Relaxed point defects in LuTaO4 (P2/c)

Each is one defect in a periodic cell, named by the atoms that it adds and removes. Nearby atoms may have rearranged, and its site needn't be the most stable one. Unless it was free, the lattice is the bulk crystal's, which may come from another functional.

Ru in place of one Ta atom (Lu32O128RuTa31, charge +2, atomic moments summing to 0.9 μB), relaxed in r2SCAN:
192
Lattice="-9.044 0 -10.3744 10.1082 -10.8529 -0.0358 -10.1082 -10.8529 0.0358" pbc="T T T"
O -5.332 -7.797 -10.372
O -7.634 -19.384 -10.319
O -10.355 -18.668 -10.339
O -7.677 -13.987 -10.35
O -15.442 -13.215 -10.341
O -10.37 -13.228 -10.329
O -10.412 -7.791 -10.35
O -15.472 -7.723 -10.25
O -10.392 -2.38 -10.347
O -12.873 -16.728 -9.882
O -17.951 -11.309 -9.863
O -12.893 -11.302 -9.872
O -7.849 -11.319 -9.893
O -2.783 -11.294 -9.911
O -7.846 -5.877 -9.883
O -7.755 -16.842 -9.84
O -12.918 -5.864 -9.848
Ru -6.651 -18.005 -9.082
Lu -4.079 -14.969 -9.122
Ta -11.698 -12.499 -9.061
Ta -6.651 -12.505 -9.082
Ta -1.605 -12.5 -9.102
Lu -9.175 -9.606 -9.074
Lu -4.127 -9.606 -9.088
Lu 0.888 -9.641 -9.13
Ta -11.715 -7.076 -9.061
Ta -6.651 -7.076 -9.083
Ta -1.587 -7.075 -9.102
Lu -9.183 -4.18 -9.069
Lu -4.119 -4.18 -9.094
Ta -6.652 -1.655 -9.083
Lu -9.225 -14.966 -9.039
Lu -14.19 -9.641 -9.034
O -5.545 -16.844 -8.324
O -10.493 -16.716 -8.278
O -10.519 -11.294 -8.252
O -5.452 -11.32 -8.27
O -0.41 -11.303 -8.293
O -5.457 -5.877 -8.282
O -15.568 -11.309 -8.231
O -10.537 -5.875 -8.246
O -7.937 -18.575 -7.878
O -5.669 -19.386 -7.847
O -5.625 -13.987 -7.814
O -0.564 -13.932 -7.781
O -13.019 -13.233 -7.781
O -7.965 -13.206 -7.774
O -2.932 -13.23 -7.834
O -10.679 -8.503 -7.753
O -5.597 -8.499 -7.753
O -0.507 -8.479 -7.766
O -13.055 -7.816 -7.789
O -7.97 -7.798 -7.794
O -2.89 -7.791 -7.814
O -5.604 -3.083 -7.771
O -7.968 -2.362 -7.788
O -10.657 -13.91 -7.731
O -3.101 -15.852 -7.306
O -8.115 -15.838 -7.305
O -13.156 -10.443 -7.254
O -8.108 -10.419 -7.279
O -3.04 -10.417 -7.302
O 1.987 -10.39 -7.343
O -8.12 -4.994 -7.272
O -3.045 -5.005 -7.306
Ta -6.905 -20.11 -6.472
Ta -1.874 -14.663 -6.5
Ta -11.989 -14.643 -6.456
Ta -6.93 -14.64 -6.484
Lu -14.492 -12.151 -6.452
Lu -9.447 -12.118 -6.457
Lu -4.371 -12.107 -6.472
Lu 0.656 -12.128 -6.498
Ta -11.969 -9.229 -6.46
Ta -6.918 -9.222 -6.471
Ta -1.853 -9.212 -6.495
Lu -9.436 -6.689 -6.464
Lu -4.393 -6.697 -6.485
Ta -6.921 -3.793 -6.478
Lu -4.345 -17.573 -6.434
Lu -9.483 -17.505 -6.449
O -5.711 -15.869 -5.741
O -0.691 -15.859 -5.683
O -10.785 -10.427 -5.651
O -5.728 -10.423 -5.665
O -0.668 -10.419 -5.693
O 4.394 -10.425 -5.715
O -5.733 -4.998 -5.673
O -0.671 -4.991 -5.696
O 1.861 -8.465 -5.301
O -3.192 -19.331 -5.228
O -5.872 -18.66 -5.193
O -8.239 -13.917 -5.19
O -3.182 -13.918 -5.22
O 1.871 -13.923 -5.219
O -5.866 -13.232 -5.174
O -0.818 -13.231 -5.184
O -8.23 -8.491 -5.18
O -3.172 -8.496 -5.211
O -0.812 -7.784 -5.176
O -3.194 -3.061 -5.221
O -5.875 -2.365 -5.166
O -10.932 -13.224 -5.136
O -10.923 -7.811 -5.137
O -5.862 -7.799 -5.128
O -8.363 -16.704 -4.692
O -3.312 -16.72 -4.697
O -13.425 -11.287 -4.671
O -8.376 -11.294 -4.669
O -3.321 -11.291 -4.687
O 1.758 -11.278 -4.736
O -8.385 -5.874 -4.651
O -3.317 -5.86 -4.702
Ta -2.128 -17.934 -3.895
Lu -4.654 -15.02 -3.895
Lu 0.397 -15.019 -3.895
Ta -7.179 -12.501 -3.88
Ta -2.128 -12.499 -3.894
Ta 2.922 -12.5 -3.91
Lu -9.714 -9.602 -3.881
Lu -4.655 -9.586 -3.879
Lu 0.399 -9.585 -3.909
Lu 5.457 -9.601 -3.909
Ta -7.183 -7.068 -3.858
Ta -2.129 -7.062 -3.895
Ta 2.926 -7.069 -3.932
Lu -4.657 -4.164 -3.891
Lu 0.4 -4.163 -3.897
Ta -2.129 -1.631 -3.895
O -5.981 -16.726 -3.104
O -0.946 -16.719 -3.093
O -6.015 -11.278 -3.055
O -0.936 -11.29 -3.102
O 4.12 -11.293 -3.121
O -6.002 -5.851 -3.061
O -0.942 -5.859 -3.087
O -11.049 -11.286 -3.048
O 1.605 -7.798 -2.661
O -1.064 -19.331 -2.562
O -3.442 -18.663 -2.617
O -6.128 -13.923 -2.571
O -1.075 -13.918 -2.568
O 3.982 -13.918 -2.599
O -8.491 -13.219 -2.587
O -3.439 -13.231 -2.605
O 1.608 -13.231 -2.616
O -1.085 -8.495 -2.578
O 3.973 -8.491 -2.611
O -8.494 -7.807 -2.562
O -3.446 -7.784 -2.613
O -1.063 -3.061 -2.567
O -3.434 -2.371 -2.617
O -6.118 -8.465 -2.488
O -3.565 -15.858 -2.107
O -8.651 -10.426 -2.075
O -3.588 -10.419 -2.095
O 1.472 -10.422 -2.125
O 6.528 -10.426 -2.14
O -3.587 -4.991 -2.093
O 1.475 -4.998 -2.115
O 1.454 -15.868 -2.05
Lu 0.088 -17.571 -1.356
Ta -2.398 -20.081 -1.294
Lu -4.928 -17.541 -1.292
Ta -2.382 -14.662 -1.289
Ta -7.445 -14.646 -1.276
Ta 2.673 -14.64 -1.305
Lu -9.984 -12.153 -1.268
Lu -4.914 -12.127 -1.293
Lu 0.115 -12.106 -1.317
Lu 5.188 -12.118 -1.332
Ta -7.461 -9.257 -1.282
Ta -2.403 -9.212 -1.294
Ta 2.662 -9.22 -1.318
Lu -4.883 -6.651 -1.303
Lu 0.133 -6.697 -1.306
Ta -2.377 -3.79 -1.296
O -1.156 -15.85 -0.482
O 3.857 -15.838 -0.484
O -1.216 -10.416 -0.487
O 3.851 -10.418 -0.51
O 8.898 -10.443 -0.537
O -1.213 -5.005 -0.483
O 3.863 -4.994 -0.518
O -6.245 -10.39 -0.447
O 6.399 -13.912 -0.057
O -3.693 -13.932 -0.007
O 3.707 -13.206 -0.015
O -3.75 -8.479 -0.023
O 1.34 -8.499 -0.036
O 6.421 -8.502 -0.036
O 1.346 -3.084 -0.018

Ca in place of one Lu atom (CaLu15O64Ta16, charge +1), loosely relaxed in r2SCAN:
96
Lattice="0 10.8529 0 -10.1082 5.4265 0.0358 -1.0641 5.4265 10.4102" pbc="T T T"
O -1.334 8.517 0.03
O -8.748 13.18 0.047
O -6.353 8.486 0.09
O -6.386 13.902 0.052
O -8.818 4.961 0.439
O -3.87 5.053 0.486
O -3.841 10.437 0.515
O -8.928 10.433 0.559
Ta -2.694 3.846 1.22
Ca -10.105 6.691 1.222
Ta -2.751 9.132 1.238
Lu -5.237 6.713 1.326
Ta -7.747 9.2 1.339
Lu -5.208 12.085 1.287
Ta -7.689 14.652 1.324
Lu -10.21 12.111 1.361
O -6.474 4.989 2.128
O -6.58 10.423 2.133
O -1.402 4.822 2.153
O -1.638 10.545 2.24
O -1.982 12 2.289
O -4.031 8.459 2.547
O -1.613 7.912 2.618
O -8.995 13.925 2.608
O -6.707 7.786 2.664
O -9.063 8.499 2.658
O -6.572 13.247 2.681
O -3.605 13.836 2.704
O -4.058 5.858 3.082
O -4.327 11.236 3.146
O -9.162 11.337 3.161
O -9.144 16.662 3.157
Ta -8.023 7.046 3.947
Ta -2.928 7.104 3.912
Lu -5.53 9.558 3.932
Ta -7.933 12.531 3.933
Lu -5.425 15.053 3.937
Lu -10.434 9.67 4.039
Ta -3.104 12.287 4.048
Lu -10.455 15.019 3.992
O -6.76 5.874 4.723
O -1.699 5.926 4.682
O -1.743 11.237 4.794
O -6.808 11.288 4.767
O -1.926 13.88 5.089
O -9.316 7.827 5.236
O -4.249 7.833 5.163
O -4.329 13.241 5.232
O -9.285 13.267 5.192
O -6.923 13.941 5.248
O -6.938 8.478 5.297
O -1.865 8.504 5.251
O -4.342 5.026 5.704
O -4.302 10.506 5.651
O -9.414 15.888 5.737
O -9.408 10.461 5.786
Lu -5.715 6.722 6.523
Ta -3.175 9.25 6.52
Lu -5.745 12.125 6.547
Lu -10.761 12.166 6.548
Ta -3.169 14.64 6.469
Ta -8.233 14.668 6.529
Ta -8.237 9.219 6.57
Lu -10.749 17.538 6.561
O -1.944 4.966 7.238
O -7.053 15.883 7.327
O -7.05 10.44 7.352
O -2.005 10.428 7.37
O -2.158 7.786 7.819
O -4.513 8.538 7.765
O -2.126 13.205 7.798
O -9.557 13.929 7.776
O -4.457 13.974 7.822
O -9.557 19.341 7.843
O -7.189 7.818 7.881
O -7.167 13.275 7.862
O -9.694 11.329 8.333
O -4.636 11.319 8.307
O -9.698 16.712 8.345
O -4.682 16.766 8.32
Ta -3.453 7.081 9.126
Lu -6.003 9.589 9.112
Ta -8.487 12.522 9.124
Ta -3.427 12.503 9.091
Lu -5.992 15.049 9.091
Lu -0.928 15.055 9.083
Lu -11.017 15.019 9.168
Ta -8.517 17.921 9.151
O -2.307 16.675 9.847
O -7.31 11.305 9.929
O -7.328 16.701 9.939
O -2.294 11.299 9.975
O -9.787 13.334 10.335
O -4.813 7.841 10.399
O -2.44 8.514 10.414
O -4.759 13.231 10.404

Ca in place of one Lu atom (CaLu31O128Ta32, charge -1), relaxed in r2SCAN:
192
Lattice="-9.044 0 -10.3744 10.1082 -10.8529 -0.0358 -10.1082 -10.8529 0.0358" pbc="T T T"
O -10.389 -13.206 -10.355
O -5.335 -13.212 -10.371
O -10.385 -7.788 -10.354
O -5.341 -7.785 -10.374
O -15.437 -13.223 -10.34
O -15.409 -7.789 -10.324
O -10.386 -2.371 -10.346
O -12.904 -16.718 -9.864
O -7.837 -16.699 -9.869
O -17.884 -11.312 -9.914
O -12.89 -11.294 -9.875
O -7.844 -11.293 -9.885
O -2.811 -11.308 -9.896
O -12.891 -5.869 -9.869
O -7.845 -5.872 -9.887
Ta -6.65 -17.926 -9.081
Lu -9.177 -15.017 -9.073
Lu -4.121 -15.024 -9.089
Ta -11.705 -12.493 -9.065
Ta -6.65 -12.493 -9.083
Ta -1.598 -12.495 -9.095
Lu -14.235 -9.595 -9.059
Lu -9.178 -9.595 -9.074
Lu -4.119 -9.595 -9.088
Ca 0.931 -9.594 -9.109
Ta -11.701 -7.07 -9.065
Ta -6.653 -7.071 -9.083
Ta -1.596 -7.073 -9.102
Lu -9.177 -4.168 -9.073
Lu -4.127 -4.172 -9.093
Ta -6.648 -1.641 -9.088
O -10.517 -16.699 -8.279
O -5.452 -16.717 -8.282
O -15.544 -11.307 -8.251
O -10.512 -11.293 -8.262
O -5.465 -11.293 -8.272
O -10.51 -5.872 -8.26
O -5.465 -5.869 -8.278
O -0.469 -11.313 -8.234
O -5.588 -19.361 -7.779
O -5.603 -13.922 -7.773
O -0.553 -13.945 -7.791
O -13.02 -13.212 -7.776
O -7.966 -13.207 -7.793
O -2.918 -13.223 -7.807
O -10.652 -8.497 -7.755
O -5.612 -8.498 -7.774
O -13.013 -7.785 -7.773
O -7.97 -7.788 -7.794
O -2.945 -7.789 -7.822
O -5.594 -3.079 -7.759
O -7.969 -2.371 -7.802
O -7.912 -18.595 -7.732
O -10.656 -13.915 -7.75
O -0.569 -8.417 -7.745
O -8.12 -15.823 -7.275
O -3.051 -15.847 -7.301
O 2.051 -10.465 -7.271
O -13.151 -10.417 -7.271
O -8.109 -10.415 -7.287
O -3.063 -10.405 -7.293
O -8.104 -4.993 -7.285
O -3.058 -4.986 -7.3
Ta -6.92 -20.073 -6.482
Lu -9.456 -17.543 -6.487
Lu -4.395 -17.545 -6.491
Ta -11.973 -14.637 -6.463
Ta -6.917 -14.636 -6.479
Ta -1.863 -14.643 -6.497
Lu -14.5 -12.106 -6.451
Lu -9.445 -12.114 -6.472
Lu -4.384 -12.11 -6.489
Lu 0.668 -12.103 -6.511
Ta -11.969 -9.212 -6.464
Ta -6.918 -9.215 -6.482
Ta -1.86 -9.2 -6.499
Lu -9.443 -6.686 -6.471
Lu -4.388 -6.689 -6.493
Ta -6.915 -3.788 -6.481
O -5.727 -15.84 -5.676
O -0.67 -15.843 -5.691
O -10.773 -10.413 -5.665
O -5.727 -10.413 -5.674
O -0.677 -10.403 -5.679
O 4.406 -10.409 -5.705
O -5.727 -4.991 -5.673
O -0.677 -4.987 -5.694
O -3.174 -19.349 -5.212
O -5.861 -18.633 -5.157
O -8.233 -13.921 -5.187
O -3.18 -13.921 -5.207
O 1.878 -13.924 -5.225
O -10.92 -13.216 -5.153
O -5.867 -13.211 -5.168
O -0.816 -13.214 -5.184
O -8.231 -8.491 -5.197
O -3.178 -8.488 -5.203
O 1.883 -8.508 -5.205
O -10.92 -7.784 -5.156
O -5.867 -7.789 -5.172
O -0.811 -7.781 -5.165
O -3.179 -3.07 -5.208
O -5.867 -2.361 -5.166
O -8.377 -16.724 -4.683
O -3.319 -16.72 -4.701
O -13.42 -11.292 -4.665
O -8.368 -11.294 -4.69
O -3.323 -11.294 -4.696
O 1.72 -11.302 -4.693
O -8.372 -5.863 -4.685
O -3.321 -5.865 -4.7
Ta -2.126 -17.924 -3.895
Lu -4.655 -15.025 -3.886
Lu 0.398 -15.023 -3.903
Ta -7.182 -12.494 -3.878
Ta -2.128 -12.494 -3.895
Ta 2.924 -12.496 -3.911
Lu -9.707 -9.591 -3.872
Lu -4.656 -9.593 -3.886
Lu 0.397 -9.591 -3.902
Lu 5.452 -9.589 -3.922
Ta -7.18 -7.065 -3.883
Ta -2.131 -7.065 -3.89
Ta 2.924 -7.07 -3.914
Lu -4.655 -4.168 -3.886
Lu 0.398 -4.171 -3.905
Ta -2.126 -1.643 -3.897
O -5.993 -16.72 -3.072
O -0.935 -16.724 -3.089
O -11.03 -11.302 -3.08
O -5.988 -11.294 -3.077
O -0.943 -11.293 -3.084
O 4.109 -11.292 -3.107
O -5.99 -5.865 -3.073
O -0.939 -5.863 -3.088
O -1.086 -19.362 -2.605
O -3.451 -18.633 -2.615
O -6.131 -13.921 -2.566
O -1.078 -13.92 -2.586
O 3.976 -13.923 -2.6
O -8.495 -13.215 -2.589
O -3.444 -13.211 -2.605
O 1.61 -13.216 -2.619
O -6.133 -8.487 -2.57
O -1.079 -8.491 -2.576
O 3.971 -8.496 -2.597
O -8.499 -7.781 -2.608
O -3.445 -7.789 -2.601
O 1.609 -7.784 -2.617
O -1.08 -3.071 -2.583
O -3.443 -2.361 -2.606
O -3.583 -15.84 -2.096
O 1.475 -15.84 -2.115
O -8.631 -10.403 -2.096
O -3.584 -10.413 -2.099
O 1.463 -10.413 -2.108
O 6.499 -10.409 -2.14
O -3.583 -4.991 -2.1
O 1.467 -4.99 -2.118
Ta -2.391 -20.073 -1.291
Lu -4.915 -17.545 -1.282
Lu 0.145 -17.542 -1.286
Ta -7.448 -14.644 -1.276
Ta -2.393 -14.636 -1.293
Ta 2.662 -14.637 -1.31
Lu -9.978 -12.102 -1.261
Lu -4.926 -12.111 -1.284
Lu 0.134 -12.113 -1.302
Lu 5.19 -12.107 -1.322
Ta -7.451 -9.201 -1.274
Ta -2.393 -9.216 -1.291
Ta 2.658 -9.212 -1.309
Lu -4.922 -6.689 -1.281
Lu 0.132 -6.686 -1.303
Ta -2.395 -3.789 -1.292
O 8.855 -10.463 -0.574
O -1.19 -15.822 -0.498
O 3.855 -15.839 -0.509
O -6.246 -10.404 -0.481
O -1.201 -10.415 -0.487
O 3.841 -10.417 -0.502
O -1.205 -4.993 -0.488
O 3.848 -4.994 -0.508
O 1.367 -19.27 -0.064
O -1.399 -18.594 -0.042
O -3.708 -13.922 0
O 1.345 -13.915 -0.023
O 6.392 -13.933 -0.049
O -3.699 -8.498 0.001
O 1.341 -8.497 -0.019
O 6.386 -8.509 -0.029
O 1.35 -3.092 -0.018

Zr in place of one Ta atom (Lu16O64Ta15Zr, atomic moments summing to 0.9 μB), relaxed in r2SCAN:
96
Lattice="0 10.8529 0 -10.1082 5.4265 0.0358 -1.0641 5.4265 10.4102" pbc="T T T"
O -1.367 3.085 0.008
O -6.358 8.42 0.031
O -1.351 8.502 0.018
O -6.403 13.894 0.071
O -8.974 10.525 0.436
O -8.899 5.007 0.521
O -3.872 4.996 0.515
O -3.857 10.426 0.515
Ta -2.67 3.799 1.305
Lu -10.214 6.703 1.348
Lu -5.216 6.703 1.312
Lu -0.157 6.709 1.275
Ta -2.657 9.226 1.318
Zr -7.714 9.266 1.329
Ta -7.717 14.653 1.332
Lu -5.168 12.135 1.354
O -6.534 5.006 2.14
O -1.469 4.997 2.108
O -1.454 10.42 2.109
O -6.456 10.521 2.222
O -1.62 2.37 2.612
O -1.613 7.796 2.625
O -9.077 8.414 2.625
O -3.964 8.505 2.611
O -9.035 13.89 2.589
O -3.978 13.922 2.602
O -6.631 7.816 2.717
O -6.654 13.251 2.675
O -4.122 5.872 3.109
O -9.119 11.24 3.063
O -4.08 11.286 3.124
O -9.146 16.679 3.13
Lu -0.398 4.149 3.889
Ta -7.983 7.067 3.933
Ta -2.925 7.066 3.911
Lu -5.442 9.576 3.942
Ta -7.973 12.477 3.916
Ta -2.913 12.502 3.918
Lu -10.504 15.012 3.934
Lu -5.458 15.027 3.925
O -1.724 5.866 4.706
O -1.716 11.3 4.71
O -6.801 11.274 4.753
O -6.803 16.698 4.755
O -9.29 7.778 5.233
O -4.236 7.777 5.211
O -1.875 8.492 5.224
O -9.293 13.2 5.178
O -4.235 13.214 5.208
O -1.87 13.925 5.229
O -6.923 8.469 5.29
O -6.925 13.905 5.25
O -9.424 10.412 5.703
O -4.384 10.414 5.725
O -9.441 15.83 5.731
O -4.388 15.843 5.719
Lu -5.728 6.684 6.529
Ta -8.256 9.209 6.542
Ta -3.195 9.202 6.517
Lu -10.769 12.113 6.539
Lu -5.718 12.112 6.528
Lu -0.67 12.112 6.504
Ta -8.237 14.636 6.527
Ta -3.194 14.638 6.516
O -2.001 4.989 7.314
O -7.052 10.4 7.338
O -2.006 10.413 7.308
O -7.071 15.839 7.367
O -2.157 7.776 7.818
O -4.516 8.492 7.808
O -7.212 13.201 7.83
O -2.156 13.212 7.82
O -9.573 13.904 7.782
O -4.52 13.926 7.804
O -9.57 19.334 7.819
O -7.208 7.771 7.894
O -9.697 11.277 8.316
O -4.672 11.299 8.324
O -9.7 16.706 8.319
O -4.664 16.719 8.329
Ta -3.466 7.069 9.123
Lu -5.995 9.588 9.137
Lu -0.949 9.58 9.093
Ta -8.518 12.497 9.136
Ta -3.476 12.504 9.115
Lu -5.99 15.002 9.145
Lu -0.931 15.032 9.109
Ta -8.529 17.905 9.158
O -2.266 5.877 9.925
O -7.351 11.259 9.94
O -2.308 11.291 9.912
O -7.38 16.669 10.01
O -4.782 7.798 10.406
O -9.872 13.245 10.351
O -4.772 13.224 10.419
O -9.85 18.68 10.396

Zr in place of one Ta atom (Lu32O128Ta31Zr, charge -1), relaxed in r2SCAN:
192
Lattice="-9.044 0 -10.3744 10.1082 -10.8529 -0.0358 -10.1082 -10.8529 0.0358" pbc="T T T"
O -10.416 -18.625 -10.364
O -10.402 -13.202 -10.361
O -5.335 -13.22 -10.362
O -10.376 -7.786 -10.356
O -5.337 -7.785 -10.369
O -10.383 -2.353 -10.357
O -15.446 -13.219 -10.332
O -7.924 -16.63 -9.957
O -12.913 -16.717 -9.863
O -17.95 -11.29 -9.85
O -12.901 -11.287 -9.87
O -7.839 -11.283 -9.885
O -2.787 -11.292 -9.901
O -12.877 -5.867 -9.878
O -7.838 -5.864 -9.89
Zr -6.651 -17.847 -9.082
Lu -9.178 -15.032 -9.1
Lu -4.123 -15.034 -9.064
Ta -11.713 -12.487 -9.064
Ta -6.65 -12.491 -9.082
Ta -1.587 -12.488 -9.1
Lu -14.263 -9.571 -9.071
Lu -9.177 -9.593 -9.074
Lu -4.122 -9.593 -9.09
Lu 0.962 -9.573 -9.095
Ta -11.693 -7.064 -9.063
Ta -6.65 -7.065 -9.082
Ta -1.607 -7.064 -9.1
Lu -9.17 -4.164 -9.076
Lu -4.13 -4.164 -9.089
Ta -6.65 -1.634 -9.082
O -10.514 -11.291 -8.264
O -5.461 -11.283 -8.279
O -0.4 -11.288 -8.295
O -10.495 -5.864 -8.265
O -5.462 -5.864 -8.275
O -10.531 -16.72 -8.25
O -5.378 -16.63 -8.207
O -15.567 -11.289 -8.243
O -8.013 -18.708 -7.764
O -10.663 -13.916 -7.751
O -5.592 -13.89 -7.752
O -0.532 -13.913 -7.791
O -13.025 -13.206 -7.771
O -7.965 -13.219 -7.801
O -2.898 -13.203 -7.803
O -10.642 -8.496 -7.751
O -5.601 -8.493 -7.774
O -0.569 -8.501 -7.798
O -12.993 -7.771 -7.764
O -7.963 -7.786 -7.795
O -2.923 -7.786 -7.808
O -5.599 -3.062 -7.764
O -7.962 -2.366 -7.797
O -5.558 -19.335 -7.704
O -8.087 -15.866 -7.302
O -3.004 -15.837 -7.293
O -13.163 -10.404 -7.272
O -8.105 -10.417 -7.289
O -3.055 -10.414 -7.302
O 2.025 -10.446 -7.315
O -8.098 -4.988 -7.289
O -3.059 -4.983 -7.3
Ta -6.917 -20.052 -6.485
Lu -9.434 -17.557 -6.48
Lu -4.391 -17.536 -6.499
Ta -6.905 -14.657 -6.49
Ta -11.969 -14.638 -6.463
Ta -1.844 -14.624 -6.493
Lu -9.442 -12.117 -6.479
Lu -4.39 -12.11 -6.49
Lu 0.676 -12.106 -6.51
Ta -11.97 -9.212 -6.464
Ta -6.916 -9.214 -6.486
Ta -1.865 -9.213 -6.498
Lu -9.439 -6.687 -6.473
Lu -4.39 -6.683 -6.489
Ta -6.913 -3.786 -6.479
Lu -14.503 -12.099 -6.449
O -0.654 -15.833 -5.697
O -10.777 -10.415 -5.662
O -5.724 -10.412 -5.679
O -0.669 -10.411 -5.693
O 4.377 -10.422 -5.7
O -5.722 -4.987 -5.674
O -0.674 -4.986 -5.693
O -5.737 -15.838 -5.634
O -3.167 -19.359 -5.198
O -8.225 -13.933 -5.203
O -3.17 -13.916 -5.204
O 1.88 -13.919 -5.229
O -5.863 -13.211 -5.168
O -0.804 -13.201 -5.179
O -8.23 -8.496 -5.201
O -3.18 -8.492 -5.207
O 1.883 -8.503 -5.198
O -10.916 -7.781 -5.153
O -5.866 -7.785 -5.178
O -0.815 -7.789 -5.186
O -3.175 -3.07 -5.204
O -5.865 -2.365 -5.157
O -5.863 -18.64 -5.14
O -10.918 -13.213 -5.149
O -8.377 -16.725 -4.682
O -3.315 -16.715 -4.692
O -13.426 -11.295 -4.661
O -8.371 -11.3 -4.693
O -3.316 -11.288 -4.703
O 1.729 -11.3 -4.704
O -8.365 -5.862 -4.697
O -3.319 -5.868 -4.698
Ta -2.128 -17.922 -3.895
Lu -4.654 -15.017 -3.882
Lu 0.398 -15.017 -3.908
Ta -7.18 -12.498 -3.884
Ta -2.128 -12.489 -3.895
Ta 2.925 -12.498 -3.906
Lu -9.703 -9.594 -3.867
Lu -4.656 -9.595 -3.889
Lu 0.401 -9.594 -3.9
Lu 5.447 -9.594 -3.924
Ta -7.181 -7.066 -3.886
Ta -2.128 -7.07 -3.895
Ta 2.925 -7.066 -3.904
Lu -4.656 -4.17 -3.881
Lu 0.4 -4.171 -3.909
Ta -2.128 -1.645 -3.895
O -5.999 -16.715 -3.057
O -0.941 -16.715 -3.098
O -11.046 -11.295 -3.058
O -5.984 -11.3 -3.086
O -0.94 -11.288 -3.087
O 4.114 -11.3 -3.097
O -5.987 -5.872 -3.071
O -0.937 -5.868 -3.092
O -1.089 -19.359 -2.593
O -3.447 -18.634 -2.602
O -6.135 -13.919 -2.561
O -1.085 -13.915 -2.586
O 3.969 -13.933 -2.586
O -8.499 -13.218 -2.597
O -3.451 -13.2 -2.611
O 1.608 -13.211 -2.621
O -6.139 -8.503 -2.592
O -1.076 -8.492 -2.583
O 3.974 -8.496 -2.589
O -8.501 -7.787 -2.615
O -3.441 -7.789 -2.603
O 1.61 -7.785 -2.611
O -1.081 -3.07 -2.586
O -3.447 -2.36 -2.605
O 1.481 -15.838 -2.155
O -3.601 -15.833 -2.093
O -8.633 -10.421 -2.09
O -3.586 -10.411 -2.097
O 1.469 -10.413 -2.111
O 6.521 -10.416 -2.129
O -3.582 -4.986 -2.097
O 1.466 -4.988 -2.116
Ta -2.395 -20.065 -1.29
Lu -4.923 -17.54 -1.281
Lu 0.134 -17.536 -1.29
Ta 2.649 -14.657 -1.3
Ta -7.451 -14.639 -1.275
Ta -2.412 -14.624 -1.297
Lu -9.97 -12.099 -1.27
Lu -4.932 -12.107 -1.281
Lu 0.135 -12.11 -1.3
Lu 5.185 -12.118 -1.311
Ta -7.448 -9.198 -1.27
Ta -2.391 -9.213 -1.292
Ta 2.66 -9.214 -1.304
Lu -4.929 -6.704 -1.273
Lu 0.133 -6.684 -1.301
Ta -2.395 -3.785 -1.291
O 3.831 -15.868 -0.487
O -1.252 -15.837 -0.497
O -6.281 -10.446 -0.476
O -1.2 -10.414 -0.488
O 3.849 -10.417 -0.501
O 8.907 -10.405 -0.519
O -1.197 -4.983 -0.49
O 3.843 -4.988 -0.501
O 1.3 -19.334 -0.087
O -3.724 -13.913 0.001
O 1.336 -13.89 -0.038
O 6.407 -13.916 -0.039
O -3.687 -8.5 0.008
O 1.346 -8.493 -0.017
O 6.385 -8.496 -0.039
O -6.352 -7.856 0.01
O 1.343 -3.062 -0.026
